Relaxed structures from a DFT study of Ge at the coincidence interface of Cu(111) with Ru(0001)

They can include metastable forms and reference structures, such as a clean host or a free molecule. Learned potentials proposed many of the starting structures, and made any amorphous part.

A periodic cell (Cu90GeRu48), relaxed in r2SCAN with the first 25 atoms held:
139
Lattice="8.8487 2.1895 0 -6.3205 6.5684 0 0 0 23.3596" pbc="T T T"
Ru 1.865 1.82 19.224
Ru -0.64 2.51 19.224
Ru 6.286 2.876 19.211
Ru 3.736 3.631 19.201
Ru 1.248 4.398 19.211
Ru -1.245 5.075 19.206
Ru 5.706 5.415 19.201
Ru -3.764 5.81 19.211
Ru 3.176 6.228 19.201
Ru -6.305 6.564 19.224
Ru 0.625 6.946 19.206
Ru -1.931 7.631 19.206
Cu 0.414 1.442 21.442
Cu 3.009 1.428 21.478
Cu 5.542 1.465 21.459
Cu 1.751 3.516 21.503
Cu -0.872 3.696 21.478
Cu 6.797 3.752 21.503
Cu 0.398 5.747 21.459
Cu -4.779 5.815 21.503
Cu -2.171 5.871 21.459
Cu 1.633 7.959 21.478
Cu 4.341 3.645 21.597
Cu -3.459 3.742 21.597
Cu 2.886 5.696 21.597
Cu 1.687 0.738 0.175
Cu -2.116 2.924 0.22
Cu 0.398 2.897 0.175
Cu 2.967 2.903 0.221
Cu 5.528 2.895 0.231
Cu 8.022 2.89 0.174
Cu -3.391 5.145 0.231
Cu -0.873 5.102 0.188
Cu 1.649 5.054 0.232
Cu -2.088 7.304 0.188
Cu 0.427 7.255 0.188
Cu 2.936 7.268 0.221
Cu 4.212 5.095 0.28
Cu -0.838 6.556 2.249
Cu -0.842 2.166 2.257
Cu 1.681 2.186 2.258
Cu 4.228 2.184 2.269
Cu 6.767 2.162 2.261
Cu -2.113 4.371 2.269
Cu 0.401 4.356 2.264
Cu 2.943 4.364 2.294
Cu 5.489 4.359 2.292
Cu 1.691 6.544 2.27
Cu -5.883 6.56 2.258
Cu -3.363 6.582 2.264
Cu 4.221 6.565 2.294
Cu 5.495 1.45 4.312
Cu 0.435 1.451 4.33
Cu 2.958 1.465 4.323
Cu -3.357 3.634 4.343
Cu -0.841 3.628 4.326
Cu 1.683 3.642 4.335
Cu 4.221 3.642 4.342
Cu 6.761 3.625 4.332
Cu -4.613 5.842 4.332
Cu -2.095 5.832 4.313
Cu 0.432 5.826 4.315
Cu 2.966 5.834 4.344
Cu 1.715 8.016 4.324
Cu 1.709 0.737 6.402
Cu -2.088 2.887 6.4
Cu 0.428 2.91 6.404
Cu 2.948 2.927 6.398
Cu 5.49 2.92 6.382
Cu 8.037 2.905 6.402
Cu -3.354 5.089 6.383
Cu -0.826 5.083 6.359
Cu 1.714 5.105 6.387
Cu 4.232 5.101 6.413
Cu -2.102 7.302 6.355
Cu 0.46 7.301 6.356
Cu 2.992 7.303 6.4
Cu 4.177 2.213 8.437
Cu -2.08 4.308 8.444
Cu -3.36 6.543 8.448
Ge -0.814 6.565 8.398
Cu 1.765 6.601 8.446
Cu -0.822 2.163 8.494
Cu 1.689 2.196 8.49
Cu 6.762 2.206 8.45
Cu 0.463 4.37 8.459
Cu 2.965 4.399 8.482
Cu 5.479 4.356 8.481
Cu -5.853 6.574 8.492
Cu 4.261 6.551 8.481
Cu 2.897 1.337 10.536
Cu 5.365 1.467 10.452
Cu -2 5.718 10.457
Cu 0.525 5.964 10.47
Cu 1.656 8.152 10.546
Cu 0.444 1.454 10.592
Cu -3.294 3.597 10.579
Cu -0.685 3.637 10.551
Cu 4.159 3.626 10.574
Cu 1.75 3.688 10.559
Cu 6.695 3.666 10.556
Cu -4.582 5.765 10.555
Cu 2.995 5.903 10.583
Ru 3.397 2.19 12.829
Ru 0.824 2.882 12.814
Ru 7.818 3.247 12.813
Ru -1.719 3.633 12.83
Ru 5.296 4.002 12.829
Ru 2.738 4.689 12.83
Ru 0.184 5.407 12.845
Ru -2.345 6.216 12.843
Ru 4.608 6.558 12.831
Ru -4.85 6.931 12.814
Ru 2.111 7.234 12.829
Ru -0.377 8 12.843
Ru 1.894 1.807 14.938
Ru -0.641 2.529 14.939
Ru 6.319 2.899 14.939
Ru 1.263 4.353 14.942
Ru -1.278 5.084 14.926
Ru -3.801 5.816 14.942
Ru 0.635 6.903 14.927
Ru -1.897 7.649 14.924
Ru 2.528 8.73 14.94
Ru 3.791 3.635 14.958
Ru 5.676 5.448 14.959
Ru 3.163 6.174 14.962
Ru 3.365 2.167 17.099
Ru 0.834 2.903 17.098
Ru 7.788 3.257 17.099
Ru -1.688 3.626 17.098
Ru 5.259 3.984 17.117
Ru 2.728 4.73 17.116
Ru 0.201 5.458 17.078
Ru -2.315 6.185 17.08
Ru 4.64 6.548 17.118
Ru -4.845 6.914 17.099
Ru 2.101 7.28 17.098
Ru -0.428 8 17.08

A slab (Cu91GeRu48), relaxed in r2SCAN with the first 25 atoms held:
140
Lattice="8.8487 2.1895 0 -6.3205 6.5684 0 0 0 34.05" pbc="T T F"
Ru 1.866 1.82 12.896
Ru -0.639 2.51 12.896
Ru 6.286 2.876 12.884
Ru 3.737 3.631 12.874
Ru 1.248 4.398 12.884
Ru -1.245 5.075 12.879
Ru 5.706 5.415 12.874
Ru -3.764 5.81 12.884
Ru 3.176 6.228 12.874
Ru -6.305 6.564 12.896
Ru 0.625 6.947 12.879
Ru -1.93 7.631 12.879
Cu 0.414 1.442 15.114
Cu 5.542 1.466 15.132
Cu 0.399 5.747 15.132
Cu -2.17 5.871 15.132
Cu 3.009 1.429 15.15
Cu 1.751 3.516 15.176
Cu -0.872 3.696 15.15
Cu 6.798 3.752 15.176
Cu -4.779 5.815 15.176
Cu 1.633 7.959 15.15
Cu 4.342 3.646 15.269
Cu -3.458 3.742 15.269
Cu 2.887 5.697 15.269
Ge 6.312 2.895 4.578
Ru -0.996 1.092 6.464
Ru 3.343 2.17 6.518
Ru 0.832 2.894 6.51
Ru -1.694 3.642 6.519
Ru 5.203 4.048 6.466
Ru 2.728 4.733 6.512
Ru 0.192 5.452 6.506
Ru -2.327 6.179 6.507
Ru 4.617 6.547 6.511
Ru -4.856 6.924 6.511
Ru 2.108 7.27 6.517
Ru -0.456 7.936 6.46
Ru 1.883 1.807 8.61
Ru -0.641 2.533 8.619
Ru 6.309 2.901 8.602
Ru 3.782 3.634 8.609
Ru 1.255 4.36 8.605
Ru -1.274 5.089 8.597
Ru 5.676 5.45 8.611
Ru -3.804 5.819 8.605
Ru 3.154 6.185 8.602
Ru 0.622 6.918 8.604
Ru -1.906 7.646 8.604
Ru 2.52 8.743 8.618
Ru 3.36 2.171 10.78
Ru 0.833 2.907 10.78
Ru 7.78 3.261 10.78
Ru -1.691 3.63 10.781
Ru 5.257 3.986 10.787
Ru 2.727 4.734 10.786
Ru 0.201 5.462 10.753
Ru -2.319 6.185 10.752
Ru 4.636 6.55 10.787
Ru -4.847 6.915 10.781
Ru 2.1 7.283 10.781
Ru -0.432 8.009 10.753
Cu 1.68 0.73 17.213
Cu 0.391 2.89 17.213
Cu 8.014 2.884 17.213
Cu -0.879 5.096 17.228
Cu 0.419 7.249 17.229
Cu -2.095 7.296 17.229
Cu -2.123 2.917 17.258
Cu 2.96 2.894 17.258
Cu 5.52 2.888 17.27
Cu 1.642 5.048 17.27
Cu -3.396 5.136 17.271
Cu 4.205 5.087 17.314
Cu 2.928 7.261 17.257
Cu -0.858 2.155 19.299
Cu 1.667 2.171 19.298
Cu 4.211 2.169 19.315
Cu 6.748 2.15 19.309
Cu 0.39 4.345 19.308
Cu 5.473 4.349 19.332
Cu -2.127 4.359 19.316
Cu 2.93 4.351 19.332
Cu -5.902 6.545 19.299
Cu -0.854 6.543 19.303
Cu 1.674 6.533 19.315
Cu -3.381 6.564 19.309
Cu 4.202 6.55 19.332
Cu 0.405 1.428 21.369
Cu 2.932 1.435 21.375
Cu 5.464 1.428 21.374
Cu -3.387 3.618 21.386
Cu -0.864 3.613 21.374
Cu 1.663 3.617 21.377
Cu 4.197 3.618 21.386
Cu 6.729 3.612 21.378
Cu -4.648 5.813 21.379
Cu -2.124 5.811 21.375
Cu 0.403 5.805 21.374
Cu 2.933 5.807 21.387
Cu 1.676 7.994 21.374
Cu 1.665 0.699 23.439
Cu -2.127 2.884 23.443
Cu 0.399 2.885 23.439
Cu 2.927 2.888 23.443
Cu 5.458 2.886 23.443
Cu 7.987 2.885 23.439
Cu -3.391 5.077 23.442
Cu -0.864 5.075 23.438
Cu 1.663 5.076 23.443
Cu 4.193 5.076 23.447
Cu -2.127 7.267 23.439
Cu 0.402 7.265 23.438
Cu 2.93 7.267 23.443
Cu -0.867 2.148 25.498
Cu 1.661 2.149 25.498
Cu 4.189 2.149 25.499
Cu 6.718 2.149 25.497
Cu -2.131 4.338 25.498
Cu 0.396 4.338 25.497
Cu 2.925 4.338 25.501
Cu 5.454 4.338 25.501
Cu -5.923 6.528 25.498
Cu -3.395 6.529 25.498
Cu -0.867 6.528 25.496
Cu 1.662 6.528 25.498
Cu 4.19 6.529 25.501
Cu 0.397 1.416 27.54
Cu 2.925 1.417 27.54
Cu 5.453 1.416 27.539
Cu -3.395 3.606 27.542
Cu -0.868 3.605 27.54
Cu 1.66 3.606 27.54
Cu 4.189 3.606 27.542
Cu 6.717 3.605 27.541
Cu -4.659 5.796 27.54
Cu -2.131 5.795 27.539
Cu 0.397 5.795 27.538
Cu 2.925 5.795 27.542
Cu 1.661 7.985 27.54

A slab (Cu91GeRu48), relaxed in r2SCAN with the first 25 atoms held:
140
Lattice="8.8487 2.1895 0 -6.3205 6.5684 0 0 0 34.05" pbc="T T F"
Ru 1.866 1.82 12.896
Ru -0.639 2.51 12.896
Ru 6.286 2.876 12.884
Ru 3.737 3.631 12.874
Ru 1.248 4.398 12.884
Ru -1.245 5.075 12.879
Ru 5.706 5.415 12.874
Ru -3.764 5.81 12.884
Ru 3.176 6.228 12.874
Ru -6.305 6.564 12.896
Ru 0.625 6.947 12.879
Ru -1.93 7.631 12.879
Cu 0.414 1.442 15.114
Cu 5.542 1.466 15.132
Cu 0.399 5.747 15.132
Cu -2.17 5.871 15.132
Cu 3.009 1.429 15.15
Cu 1.751 3.516 15.176
Cu -0.872 3.696 15.15
Cu 6.798 3.752 15.176
Cu -4.779 5.815 15.176
Cu 1.633 7.959 15.15
Cu 4.342 3.646 15.269
Cu -3.458 3.742 15.269
Cu 2.887 5.697 15.269
Ge 0.41 1.438 4.501
Ru 3.371 2.177 6.507
Ru 0.835 2.924 6.458
Ru 7.761 3.257 6.461
Ru -1.707 3.638 6.507
Ru 5.254 3.997 6.519
Ru 2.729 4.726 6.518
Ru 0.198 5.455 6.512
Ru -2.329 6.187 6.514
Ru 4.624 6.547 6.518
Ru -4.837 6.9 6.458
Ru 2.095 7.267 6.507
Ru -0.432 8.008 6.514
Ru 1.884 1.808 8.611
Ru -0.641 2.534 8.612
Ru 6.308 2.902 8.635
Ru 3.777 3.633 8.601
Ru 1.255 4.362 8.633
Ru -1.271 5.087 8.596
Ru 5.678 5.45 8.601
Ru -3.802 5.818 8.634
Ru 3.155 6.188 8.6
Ru 0.623 6.92 8.595
Ru -1.911 7.644 8.596
Ru 2.52 8.742 8.612
Ru 3.36 2.171 10.778
Ru 0.832 2.904 10.772
Ru 7.787 3.263 10.772
Ru -1.691 3.63 10.778
Ru 5.253 3.991 10.789
Ru 2.73 4.735 10.787
Ru 0.199 5.463 10.755
Ru -2.317 6.186 10.754
Ru 4.635 6.547 10.788
Ru -4.85 6.917 10.772
Ru 2.1 7.283 10.778
Ru -0.433 8.003 10.756
Cu 1.681 0.73 17.213
Cu 0.392 2.89 17.213
Cu 8.015 2.884 17.213
Cu -0.877 5.096 17.229
Cu 0.42 7.249 17.229
Cu -2.094 7.296 17.228
Cu -2.122 2.917 17.258
Cu 2.961 2.894 17.257
Cu 5.521 2.888 17.27
Cu 1.644 5.048 17.269
Cu -3.395 5.137 17.27
Cu 4.206 5.087 17.315
Cu 2.929 7.261 17.257
Cu -0.856 2.156 19.299
Cu 1.669 2.171 19.298
Cu 4.213 2.169 19.314
Cu 6.75 2.151 19.31
Cu 0.391 4.346 19.309
Cu 5.474 4.349 19.333
Cu -2.125 4.36 19.314
Cu 2.932 4.351 19.331
Cu -5.9 6.545 19.299
Cu -0.852 6.544 19.302
Cu 1.676 6.533 19.313
Cu -3.378 6.565 19.31
Cu 4.205 6.552 19.331
Cu 0.407 1.429 21.368
Cu 2.935 1.436 21.374
Cu 5.466 1.429 21.374
Cu -3.385 3.619 21.386
Cu -0.863 3.615 21.374
Cu 1.664 3.618 21.378
Cu 4.199 3.619 21.386
Cu 6.731 3.614 21.378
Cu -4.646 5.814 21.378
Cu -2.121 5.812 21.374
Cu 0.405 5.806 21.373
Cu 2.936 5.808 21.385
Cu 1.678 7.995 21.374
Cu 1.667 0.701 23.439
Cu -2.125 2.886 23.443
Cu 0.401 2.887 23.439
Cu 2.93 2.889 23.442
Cu 5.461 2.888 23.442
Cu 7.99 2.887 23.439
Cu -3.388 5.079 23.441
Cu -0.861 5.077 23.438
Cu 1.666 5.077 23.441
Cu 4.195 5.078 23.447
Cu -2.125 7.269 23.438
Cu 0.404 7.267 23.438
Cu 2.933 7.268 23.443
Cu -0.863 2.15 25.498
Cu 1.664 2.151 25.497
Cu 4.193 2.151 25.497
Cu 6.722 2.151 25.497
Cu -2.128 4.34 25.497
Cu 0.4 4.34 25.496
Cu 2.928 4.34 25.5
Cu 5.457 4.34 25.5
Cu -5.92 6.53 25.498
Cu -3.392 6.531 25.496
Cu -0.863 6.53 25.495
Cu 1.665 6.53 25.497
Cu 4.194 6.53 25.5
Cu 0.4 1.418 27.539
Cu 2.929 1.418 27.538
Cu 5.457 1.418 27.538
Cu -3.391 3.607 27.541
Cu -0.864 3.608 27.538
Cu 1.664 3.608 27.539
Cu 4.193 3.608 27.541
Cu 6.721 3.607 27.54
Cu -4.655 5.797 27.539
Cu -2.127 5.797 27.538
Cu 0.4 5.797 27.537
Cu 2.929 5.797 27.54
Cu 1.665 7.986 27.539

A slab (Cu90GeRu48), relaxed in r2SCAN with the first 25 atoms held:
139
Lattice="8.8487 2.1895 0 -6.3205 6.5684 0 0 0 34.05" pbc="T T F"
Ru 1.866 1.82 12.896
Ru -0.639 2.51 12.896
Ru 6.286 2.876 12.884
Ru 3.737 3.631 12.874
Ru 1.248 4.398 12.884
Ru -1.245 5.075 12.879
Ru 5.706 5.415 12.874
Ru -3.764 5.81 12.884
Ru 3.176 6.228 12.874
Ru -6.305 6.564 12.896
Ru 0.625 6.947 12.879
Ru -1.93 7.631 12.879
Cu 0.414 1.442 15.114
Cu 5.542 1.466 15.132
Cu 0.399 5.747 15.132
Cu -2.17 5.871 15.132
Cu 3.009 1.429 15.15
Cu 1.751 3.516 15.176
Cu -0.872 3.696 15.15
Cu 6.798 3.752 15.176
Cu -4.779 5.815 15.176
Cu 1.633 7.959 15.15
Cu 4.342 3.646 15.269
Cu -3.458 3.742 15.269
Cu 2.887 5.697 15.269
Ru 3.356 2.173 6.508
Ru 0.827 2.9 6.508
Ru 7.784 3.263 6.508
Ru -1.699 3.627 6.508
Ru 5.254 3.994 6.511
Ru 2.727 4.726 6.511
Ru 0.198 5.454 6.504
Ru -2.33 6.185 6.505
Ru 4.624 6.549 6.511
Ru -4.856 6.917 6.508
Ru 2.098 7.28 6.508
Ru -0.433 8.009 6.505
Ru 1.885 1.807 8.612
Ru -0.643 2.534 8.613
Ru 6.309 2.902 8.607
Ru 3.78 3.632 8.605
Ru 1.255 4.361 8.606
Ru -1.275 5.087 8.599
Ru 5.677 5.453 8.605
Ru -3.803 5.819 8.607
Ru 3.152 6.185 8.604
Ru 0.623 6.916 8.598
Ru -1.909 7.646 8.599
Ru 2.519 8.74 8.612
Ru 3.361 2.171 10.775
Ru 0.833 2.907 10.78
Ru 7.785 3.262 10.781
Ru -1.691 3.63 10.775
Ru 5.254 3.989 10.788
Ru 2.728 4.734 10.788
Ru 0.201 5.462 10.753
Ru -2.318 6.185 10.753
Ru 4.636 6.55 10.787
Ru -4.848 6.915 10.78
Ru 2.1 7.283 10.774
Ru -0.433 8.005 10.754
Cu 1.679 0.73 17.213
Cu 0.391 2.89 17.213
Cu 8.013 2.884 17.214
Cu -0.878 5.095 17.23
Cu 0.419 7.249 17.228
Cu -2.094 7.296 17.229
Cu -2.123 2.916 17.257
Cu 2.961 2.894 17.257
Cu 5.52 2.887 17.267
Cu 1.642 5.047 17.27
Cu -3.396 5.136 17.271
Cu 4.206 5.085 17.315
Cu 2.928 7.259 17.257
Cu -0.857 2.156 19.3
Cu 1.669 2.172 19.299
Cu 4.214 2.171 19.317
Cu 6.747 2.151 19.311
Cu 0.391 4.345 19.312
Cu 2.931 4.348 19.332
Cu 5.474 4.345 19.333
Cu -2.125 4.357 19.315
Cu -5.902 6.545 19.297
Cu -0.851 6.543 19.304
Cu 1.673 6.532 19.314
Cu 4.203 6.549 19.33
Cu -3.378 6.566 19.308
Cu 0.406 1.428 21.364
Cu 2.937 1.434 21.373
Cu 5.466 1.427 21.381
Cu -3.385 3.614 21.383
Cu -0.864 3.612 21.378
Cu 1.665 3.615 21.382
Cu 4.2 3.616 21.392
Cu 6.731 3.611 21.383
Cu -4.646 5.811 21.371
Cu -2.12 5.808 21.372
Cu 0.405 5.805 21.38
Cu 2.935 5.804 21.383
Cu 1.675 7.995 21.372
Cu 1.67 0.697 23.427
Cu -2.126 2.881 23.449
Cu 0.401 2.88 23.444
Cu 2.932 2.883 23.45
Cu 7.993 2.882 23.444
Cu -3.386 5.071 23.431
Cu -0.861 5.073 23.443
Cu 1.668 5.07 23.447
Cu -2.125 7.26 23.442
Cu 0.405 7.263 23.445
Cu 2.931 7.262 23.432
Cu 5.462 2.882 23.454
Cu 4.194 5.075 23.452
Cu -0.86 2.141 25.508
Cu 4.19 2.14 25.506
Cu 6.731 2.148 25.505
Cu 1.664 2.15 25.498
Cu -2.124 4.336 25.498
Cu 0.401 4.336 25.5
Cu 2.933 4.343 25.51
Cu 5.453 4.343 25.509
Cu -5.908 6.522 25.492
Cu -3.401 6.521 25.492
Cu -0.87 6.527 25.505
Cu 1.664 6.525 25.499
Cu 4.194 6.541 25.496
Cu 5.466 1.416 27.538
Cu -0.857 3.595 27.538
Cu 1.667 3.613 27.539
Cu 4.189 3.596 27.541
Cu 6.714 3.611 27.541
Cu 0.389 5.791 27.537
Cu 0.403 1.415 27.559
Cu 2.93 1.415 27.558
Cu -3.392 3.602 27.561
Cu -2.129 5.79 27.557
Cu 2.924 5.796 27.56
Cu 1.663 7.984 27.558
Ge -4.658 5.792 27.756
